Relaxed surfaces of Pd2GaIn2 (P-3m1)

Miller indices refer to the conventional cell with roughly a = 4.4 Å, c = 5.6 Å. A slab's termination, or an adsorbate's site, needn't be the most stable one. Unless it was free, the lattice is the bulk crystal's, which may come from another functional.

A (01-11) slab (3 Ga, 6 In and 6 Pd atoms), relaxed in RPBE:
15
Lattice="4.4763 0 0 -2.2381 6.9171 0 0 0 22.7481" pbc="T T F"
In 2.24 3.924 7.198
Pd 0.003 5.574 7.657
Ga 0.001 0.079 8.048
Pd 2.238 1.385 8.742
In 0 3.084 9.11
In 0 5.975 10.389
Pd 0.001 0.787 10.805
Ga 2.238 2.173 11.374
Pd -0.001 3.558 11.943
In 2.238 5.287 12.359
In 0 1.261 13.638
Pd 2.239 2.961 14.006
Ga -0.001 4.266 14.7
Pd 2.235 5.688 15.091
In 2.236 0.421 15.55

A (01-11) slab with H added as an adsorbate (6 Ga, 1 H, 12 In and 12 Pd atoms), relaxed in RPBE with the first 18 atoms held:
31
Lattice="2.2381 6.9171 0 -8.9525 0 0 0 0 22.7481" pbc="T T F"
In -6.712 3.924 5.948
In -2.236 3.924 5.948
Pd -4.474 5.574 6.407
Pd 0.003 5.574 6.407
Ga -4.476 0.079 6.798
Ga 0.001 0.079 6.798
Pd -6.715 1.385 7.492
Pd -2.239 1.385 7.492
In -4.476 3.084 7.86
In 0 3.084 7.86
In -4.476 5.975 9.139
In 0 5.975 9.139
Pd -4.475 0.787 9.555
Pd 0.001 0.787 9.555
Ga -6.714 2.173 10.124
Ga -2.238 2.173 10.124
Pd -4.478 3.558 10.693
Pd -0.001 3.558 10.693
In -6.714 5.292 11.106
In -2.242 5.297 11.086
In 0.047 1.248 12.385
In -4.511 1.267 12.386
Pd -2.225 2.94 12.761
Pd -6.706 2.981 12.871
Ga -4.396 4.341 13.331
Ga -0.062 4.33 13.347
Pd -2.22 5.728 13.835
Pd -6.723 5.634 13.899
In -2.221 0.457 14.272
In -6.725 0.404 14.391
H -6.749 3.893 14.382

A (01-11) slab with H added as an adsorbate (6 Ga, 1 H, 12 In and 12 Pd atoms), relaxed in RPBE with the first 18 atoms held:
31
Lattice="2.2381 6.9171 0 -8.9525 0 0 0 0 22.7481" pbc="T T F"
In -6.712 3.924 5.948
In -2.236 3.924 5.948
Pd -4.474 5.574 6.407
Pd 0.003 5.574 6.407
Ga -4.476 0.079 6.798
Ga 0.001 0.079 6.798
Pd -6.715 1.385 7.492
Pd -2.239 1.385 7.492
In -4.476 3.084 7.86
In 0 3.084 7.86
In -4.476 5.975 9.139
In 0 5.975 9.139
Pd -4.475 0.787 9.555
Pd 0.001 0.787 9.555
Ga -6.714 2.173 10.124
Ga -2.238 2.173 10.124
Pd -4.478 3.558 10.693
Pd -0.001 3.558 10.693
In -6.712 5.298 11.087
In -2.24 5.308 11.104
In -4.379 1.297 12.388
In -0.073 1.278 12.382
Pd -6.696 2.986 12.77
Pd -2.221 3.08 12.885
Ga 0.058 4.348 13.357
Ga -4.5 4.364 13.392
Pd -6.697 5.766 13.829
Pd -2.236 5.81 13.83
In -6.708 0.526 14.24
H -2.199 2.501 14.447
In -2.223 0.336 14.63
